Relaxed structures: Fm-3m Au(100) on R-3c Al2O3(0001)

12 cells of Au(100) on 5 of Al2O3(0001), with [001] along [10-10]; the film is strained by +0.0% and −3.8% in the plane and +2.9% along its normal. The learned potential PET-MAD placed the film on the substrate, for up to three pairs of terminations. DFT then relaxed up to 6 Å on each side of the interface, with the rest of the substrate held and the rest of the film rigid, and the same atoms of each slab alone.

The interface (Al80Au72O120), relaxed in r2SCAN+rVV10:
272
Lattice="0 8.2256 0 -11.8726 -4.1128 0 0 0 43.2" pbc="T T F"
Al -7.123 -1.37 7.265
Al -9.498 2.742 7.265
Al -4.748 2.742 7.265
Al 0.001 2.742 7.265
Al -2.374 6.855 7.265
O -11.069 -2.845 7.457
O -8.802 -1.332 7.457
O -4.053 -1.332 7.457
O -10.998 0.062 7.457
O -6.249 0.062 7.457
O -1.5 0.062 7.457
O -8.694 1.268 7.457
O -3.945 1.268 7.457
O -11.176 2.781 7.457
O -6.427 2.781 7.457
O -1.678 2.781 7.457
O -8.623 4.175 7.457
O -3.874 4.175 7.457
O -6.32 5.381 7.457
O -1.571 5.381 7.457
Al -9.498 -2.743 8.34
Al -7.123 1.37 8.34
Al -2.374 1.37 8.34
Al -4.749 5.483 8.34
Al 0 5.483 8.34
Al -9.498 0 8.603
Al -4.749 0 8.603
Al 0 0 8.603
Al -7.123 4.112 8.603
Al -2.374 4.112 8.603
O -8.02 -2.742 9.605
O -10.239 -1.463 9.604
O -5.489 -1.463 9.604
O -7.861 0.089 9.604
O -3.112 0.089 9.604
O -10.395 1.371 9.605
O -5.646 1.371 9.605
O -0.896 1.371 9.605
O -7.864 2.649 9.604
O -3.115 2.649 9.604
O -10.235 4.202 9.604
O -5.486 4.202 9.604
O -0.737 4.202 9.604
O -3.271 5.484 9.605
O -0.74 6.762 9.604
Al -7.123 -1.372 10.479
Al -9.498 2.741 10.479
Al -4.749 2.741 10.479
Al 0 2.741 10.479
Al -2.374 6.854 10.479
Al -9.498 -2.742 10.935
Al -7.124 1.371 10.935
Al -2.375 1.371 10.935
Al -4.749 5.484 10.935
Al 0 5.484 10.935
O -11.145 -2.631 11.781
O -8.578 -1.371 11.781
O -11.145 -0.111 11.781
O -6.396 -0.111 11.781
O -1.647 -0.111 11.781
O -8.771 1.482 11.781
O -4.022 1.482 11.781
O -10.953 2.742 11.781
O -6.203 2.742 11.781
O -1.454 2.742 11.781
O -8.771 4.001 11.781
O -4.022 4.001 11.781
O -6.396 5.595 11.781
O -1.647 5.595 11.781
O -3.829 6.855 11.781
Al -9.498 0 12.619
Al -4.749 0 12.619
Al 0 0 12.619
Al -7.124 4.113 12.619
Al -2.374 4.113 12.619
Al -7.124 -1.371 13.102
Al -9.498 2.742 13.102
Al -4.749 2.742 13.102
Al 0 2.742 13.102
Al -2.374 6.855 13.102
O -10.225 -1.259 13.94
O -5.476 -1.259 13.94
O -8.044 0 13.94
O -3.295 0 13.94
O -10.225 1.26 13.94
O -5.476 1.26 13.94
O -0.727 1.259 13.94
O -7.851 2.853 13.94
O -3.102 2.853 13.94
O -10.418 4.113 13.94
O -5.669 4.113 13.94
O -0.92 4.113 13.94
O -7.851 5.372 13.94
O -3.102 5.372 13.94
O -0.727 6.966 13.94
Al -9.498 -2.742 14.778
Al -7.124 1.371 14.778
Al -2.374 1.371 14.778
Al -4.749 5.484 14.778
Al 0 5.484 14.778
Al -9.498 0 15.261
Al -4.749 0 15.261
Al 0 0 15.261
Al -7.124 4.113 15.261
Al -2.374 4.113 15.261
O -10.953 -2.742 16.099
O -8.771 -1.482 16.099
O -11.145 0.111 16.099
O -6.396 0.111 16.099
O -1.647 0.111 16.099
O -8.578 1.371 16.099
O -3.829 1.371 16.099
O -11.145 2.631 16.099
O -6.396 2.63 16.099
O -1.647 2.631 16.099
O -8.771 4.224 16.099
O -4.022 4.224 16.099
O -6.203 5.484 16.099
O -1.454 5.484 16.099
O -4.022 6.743 16.099
Al -7.124 -1.371 16.937
Al -9.498 2.742 16.937
Al -4.749 2.742 16.937
Al 0 2.742 16.937
Al -2.374 6.855 16.937
Al -9.498 -2.742 17.419
Al -7.124 1.371 17.419
Al -2.374 1.371 17.419
Al -4.749 5.484 17.419
Al 0 5.484 17.419
O -7.851 -2.631 18.257
O -10.418 -1.371 18.257
O -5.669 -1.371 18.257
O -7.851 -0.111 18.257
O -3.102 -0.111 18.257
O -10.225 1.482 18.257
O -5.476 1.482 18.257
O -0.727 1.482 18.257
O -8.044 2.742 18.257
O -3.295 2.742 18.257
O -10.225 4.001 18.257
O -5.476 4.001 18.257
O -0.727 4.001 18.257
O -3.102 5.595 18.257
O -0.92 6.855 18.257
Al -9.497 -0.001 19.096
Al -4.749 0 19.096
Al -0.001 0.001 19.091
Al -7.124 4.114 19.092
Al -2.375 4.113 19.095
Al -7.123 -1.37 19.577
Al -9.498 2.742 19.576
Al -4.749 2.744 19.576
Al 0 2.744 19.576
Al -2.376 6.853 19.577
O -11.13 -2.841 20.423
O -8.771 -1.275 20.425
O -4.021 -1.276 20.433
O -10.968 0.012 20.436
O -6.223 0.011 20.436
O -1.474 0.006 20.427
O -8.757 1.271 20.437
O -4.01 1.272 20.434
O -11.142 2.834 20.434
O -6.395 2.832 20.424
O -1.646 2.834 20.425
O -8.595 4.12 20.421
O -3.842 4.122 20.428
O -6.377 5.387 20.422
O -1.627 5.386 20.43
Al -9.494 -2.742 21.41
Al -7.124 1.374 21.416
Al -2.375 1.369 21.412
Al -4.749 5.487 21.419
Al -0.001 5.487 21.418
Al -9.495 -0.002 21.687
Al -4.752 0.006 21.687
Al -0.001 0.008 21.674
Al -7.12 4.115 21.675
Al -2.373 4.109 21.683
O -10.205 -1.411 22.573
O -5.455 -1.396 22.59
O -7.92 0.078 22.581
O -3.179 0.091 22.59
O -10.357 1.329 22.59
O -5.618 1.328 22.593
O -0.875 1.316 22.567
O -7.83 2.703 22.564
O -3.082 2.695 22.572
O -10.305 4.217 22.571
O -5.546 4.212 22.553
O -0.792 4.2 22.561
O -7.992 5.426 22.552
O -3.233 5.433 22.566
O -0.707 6.83 22.582
Al -7.126 -1.393 22.994
Al 0 2.731 22.969
Al -9.49 2.768 22.982
Al -4.748 2.76 22.982
Al -2.375 6.856 22.99
Au -10.495 -2.586 25.201
Au -4.553 -0.54 25.243
Au -6.5 1.546 25.219
Au -2.604 1.557 25.172
Au -0.629 7.688 25.205
Au -8.457 -0.517 25.269
Au -10.467 1.523 25.25
Au -8.504 3.595 25.328
Au -0.605 3.606 25.344
Au -2.6 5.642 25.349
Au -4.57 3.597 25.422
Au -6.528 5.637 25.355
Au -2.566 -0.494 27.333
Au -0.595 1.522 27.307
Au -10.509 3.598 27.329
Au -8.533 -2.563 27.389
Au -10.477 -0.523 27.359
Au -6.522 -0.501 27.379
Au -8.506 1.527 27.355
Au -4.542 1.509 27.365
Au -6.552 3.585 27.446
Au -2.561 3.583 27.434
Au -0.583 5.66 27.381
Au -4.554 5.665 27.455
Au -10.504 -2.577 29.481
Au -8.521 -0.508 29.499
Au -4.54 -0.501 29.503
Au -10.489 1.547 29.491
Au -6.542 1.535 29.501
Au -2.559 1.529 29.486
Au -8.537 3.597 29.505
Au -4.55 3.586 29.526
Au -0.581 3.592 29.505
Au -6.543 5.663 29.519
Au -2.552 5.667 29.515
Au -0.587 7.719 29.482
Au -8.51 -2.571 31.621
Au -10.489 -0.514 31.621
Au -6.532 -0.514 31.621
Au -2.574 -0.514 31.621
Au -8.51 1.542 31.621
Au -4.553 1.542 31.621
Au -0.595 1.542 31.621
Au -10.489 3.599 31.621
Au -6.532 3.598 31.621
Au -2.574 3.598 31.621
Au -4.553 5.655 31.621
Au -0.595 5.655 31.621
Au -10.493 -2.58 33.753
Au -8.514 -0.523 33.753
Au -4.557 -0.523 33.753
Au -10.493 1.533 33.753
Au -6.536 1.533 33.753
Au -2.578 1.533 33.753
Au -8.514 3.589 33.753
Au -4.557 3.589 33.753
Au -0.599 3.589 33.753
Au -6.536 5.646 33.753
Au -2.578 5.646 33.753
Au -0.599 7.702 33.753
Au -8.514 -2.579 35.871
Au -10.492 -0.522 35.871
Au -6.535 -0.522 35.871
Au -2.577 -0.522 35.871
Au -8.514 1.534 35.871
Au -4.556 1.534 35.871
Au -0.599 1.534 35.871
Au -10.492 3.59 35.871
Au -6.535 3.59 35.871
Au -2.577 3.59 35.871
Au -4.556 5.647 35.871
Au -0.599 5.647 35.871

The strained slab of Fm-3m Au(100) alone (Au72), relaxed in r2SCAN+rVV10:
72
Lattice="0 8.2256 0 -11.8726 -4.1128 0 0 0 24" pbc="T T F"
Au -10.487 -2.559 6.731
Au -8.508 -0.503 6.731
Au -4.551 -0.503 6.731
Au -10.487 1.554 6.731
Au -6.529 1.554 6.731
Au -2.572 1.554 6.731
Au -8.508 3.61 6.731
Au -4.551 3.61 6.731
Au -0.593 3.61 6.731
Au -6.529 5.667 6.731
Au -2.572 5.667 6.731
Au -0.593 7.723 6.731
Au -8.509 -2.559 8.817
Au -10.488 -0.502 8.817
Au -6.53 -0.502 8.817
Au -2.572 -0.502 8.817
Au -8.509 1.554 8.817
Au -4.551 1.554 8.817
Au -0.594 1.554 8.817
Au -10.488 3.61 8.817
Au -6.53 3.61 8.817
Au -2.572 3.61 8.817
Au -4.551 5.667 8.817
Au -0.594 5.667 8.817
Au -10.487 -2.558 10.936
Au -8.508 -0.502 10.936
Au -4.551 -0.502 10.936
Au -10.487 1.555 10.936
Au -6.53 1.555 10.936
Au -2.572 1.555 10.936
Au -8.508 3.611 10.936
Au -4.551 3.611 10.936
Au -0.593 3.611 10.936
Au -6.53 5.668 10.936
Au -2.572 5.668 10.936
Au -0.593 7.724 10.936
Au -8.508 -2.557 13.057
Au -10.487 -0.5 13.057
Au -6.529 -0.5 13.057
Au -2.571 -0.5 13.057
Au -8.508 1.556 13.057
Au -4.55 1.556 13.057
Au -0.593 1.556 13.057
Au -10.487 3.612 13.057
Au -6.529 3.612 13.057
Au -2.571 3.612 13.057
Au -4.55 5.669 13.057
Au -0.593 5.669 13.057
Au -10.491 -2.566 15.189
Au -8.512 -0.51 15.189
Au -4.554 -0.51 15.189
Au -10.491 1.547 15.189
Au -6.533 1.547 15.189
Au -2.575 1.547 15.189
Au -8.512 3.603 15.189
Au -4.554 3.603 15.189
Au -0.597 3.603 15.189
Au -6.533 5.66 15.189
Au -2.575 5.66 15.189
Au -0.597 7.716 15.189
Au -8.511 -2.565 17.307
Au -10.49 -0.509 17.307
Au -6.532 -0.508 17.307
Au -2.575 -0.508 17.307
Au -8.511 1.548 17.307
Au -4.554 1.548 17.307
Au -0.596 1.548 17.307
Au -10.49 3.604 17.307
Au -6.532 3.604 17.307
Au -2.575 3.604 17.307
Au -4.554 5.661 17.307
Au -0.596 5.661 17.307
